Relaxed point defects in NbCoSi (Pnma)

Each is one defect in a periodic cell, named by the atoms that it adds and removes. Nearby atoms may have rearranged, and its site needn't be the most stable one. Unless it was free, the lattice is the bulk crystal's, which may come from another functional.

One Nb vacancy (Co16Nb15Si16), relaxed in r2SCAN:
47
Lattice="-6.2136 0 6.9982 -6.2136 0 -6.9982 6.2136 -7.2757 0" pbc="T T T"
Si -1.393 -6.366 -6.18
Nb -3.256 -4.552 -5.793
Nb -6.321 -0.955 -4.789
Si -4.481 -2.76 -4.336
Si 1.666 -6.366 -4.17
Co -2.224 -2.76 -3.956
Co -2.198 -6.366 -3.948
Co -3.954 -4.554 -3.06
Co -3.962 -0.954 -3.085
Si -1.626 -4.611 -2.654
Si -1.716 -0.917 -2.707
Si -7.84 -0.845 -2.654
Nb -6.095 -2.754 -2.254
Nb 0.119 -2.702 -2.254
Nb -2.994 -6.366 -1.269
Nb 3.226 -6.366 -1.295
Nb -3.007 -2.734 -1.29
Si 1.308 -4.63 -0.937
Si -4.906 -0.826 -0.937
Si -4.825 -4.555 -0.805
Co -0.895 -4.509 -0.452
Co -7.108 -0.948 -0.452
Co -7.093 -4.55 -0.45
Co -0.879 -0.907 -0.45
Co -5.334 -2.707 0.413
Co 0.88 -2.749 0.413
Co -5.345 -6.366 0.479
Co 0.913 -6.366 0.45
Si -1.355 -6.366 0.768
Si -7.619 -2.721 0.804
Si -1.405 -2.736 0.804
Nb -3.256 -0.904 1.205
Nb -3.224 -4.588 1.277
Nb -9.438 -0.869 1.277
Nb -0.114 -4.559 2.224
Nb -6.321 -4.502 2.209
Nb -6.327 -0.898 2.224
Si 1.741 -6.366 2.679
Si -4.481 -2.697 2.662
Co -2.245 -6.366 3.032
Co -2.224 -2.697 3.042
Co -3.962 -4.503 3.914
Co -3.954 -0.903 3.938
Si -1.716 -4.54 4.291
Nb 0.121 -6.366 4.755
Nb -3.007 -2.723 5.708
Si -4.825 -0.902 6.193

One Co vacancy (Co15Nb16Si16), relaxed in r2SCAN:
47
Lattice="-6.2136 0 6.9982 -6.2136 0 -6.9982 6.2136 -7.2757 0" pbc="T T T"
Si -1.295 -6.366 -6.249
Nb -3.21 -4.57 -5.738
Nb -6.317 -0.877 -4.79
Si -4.5 -2.742 -4.312
Co -2.238 -6.366 -3.949
Co -2.226 -2.738 -3.948
Co -3.979 -0.924 -3.052
Co -3.973 -4.549 -3.049
Si -1.693 -4.551 -2.699
Si -7.907 -0.905 -2.699
Si -1.726 -0.921 -2.69
Nb 0.135 -6.366 -2.238
Nb -6.087 -2.76 -2.226
Nb 0.127 -2.697 -2.226
Nb -3.008 -6.366 -1.282
Nb 3.229 -6.366 -1.261
Nb -3.009 -2.766 -1.277
Si 1.393 -4.533 -0.808
Si -4.821 -0.924 -0.808
Si -4.867 -4.647 -0.733
Si -11.081 -0.81 -0.733
Co -7.132 -4.502 -0.469
Co -0.867 -4.548 -0.451
Co -0.918 -0.954 -0.469
Co -7.081 -0.909 -0.451
Co 0.873 -6.366 0.443
Co -5.346 -2.764 0.45
Co 0.868 -2.693 0.45
Si -1.407 -6.366 0.8
Si -7.612 -2.719 0.816
Si -1.398 -2.738 0.816
Nb -3.206 -4.525 1.299
Nb -9.419 -0.932 1.299
Nb -3.21 -0.887 1.26
Nb -6.317 -4.58 2.208
Nb -0.117 -4.558 2.234
Nb -6.33 -0.898 2.234
Si -4.477 -6.366 2.685
Si 1.72 -6.366 2.69
Si -4.5 -2.714 2.686
Co -2.222 -6.366 3.06
Co -2.226 -2.719 3.051
Co -3.979 -4.533 3.947
Co -3.973 -0.908 3.949
Si -1.726 -4.536 4.308
Nb 0.119 -6.366 4.755
Nb -3.009 -2.691 5.721

One Si vacancy (Co16Nb16Si15, net moment 2.2 μB), relaxed in r2SCAN:
47
Lattice="-6.2136 0 6.9982 -6.2136 0 -6.9982 6.2136 -7.2757 0" pbc="T T T"
Si -1.389 -6.366 -6.19
Nb -3.211 -4.531 -5.733
Nb -6.335 -0.921 -4.767
Si -4.539 -2.751 -4.32
Co -2.257 -2.722 -3.953
Co -2.237 -6.366 -3.932
Co -4 -4.553 -3.05
Co -3.996 -0.923 -3.041
Si -1.735 -4.549 -2.701
Si -7.949 -0.907 -2.701
Si -1.72 -0.907 -2.697
Nb 0.125 -6.366 -2.229
Nb -6.115 -2.711 -2.215
Nb 0.099 -2.745 -2.215
Nb 3.216 -6.366 -1.264
Nb -2.998 -2.722 -1.27
Nb -2.915 -6.366 -1.193
Si -4.811 -4.556 -0.802
Si 1.38 -4.551 -0.802
Si -4.834 -0.906 -0.802
Co -0.925 -4.712 -0.417
Co -7.085 -4.531 -0.444
Co -0.871 -0.926 -0.444
Co -7.139 -0.745 -0.417
Co -5.335 -6.366 0.448
Co 0.863 -6.366 0.471
Co -5.331 -2.735 0.454
Co 0.883 -2.722 0.454
Si -1.372 -2.777 0.792
Si -7.585 -2.68 0.792
Nb -3.185 -4.583 1.303
Nb -9.399 -0.874 1.303
Nb -3.211 -0.926 1.265
Nb -0.17 -4.692 2.167
Nb -6.335 -4.536 2.231
Nb -6.383 -0.765 2.167
Si -4.512 -6.366 2.687
Si 1.738 -6.366 2.688
Si -4.539 -2.706 2.679
Co -2.257 -2.735 3.046
Co -2.272 -6.366 3.069
Co -4 -0.903 3.948
Co -3.996 -4.534 3.957
Si -1.72 -4.549 4.301
Nb 0.116 -6.366 4.757
Nb -2.998 -2.735 5.728
Si -4.811 -0.901 6.196
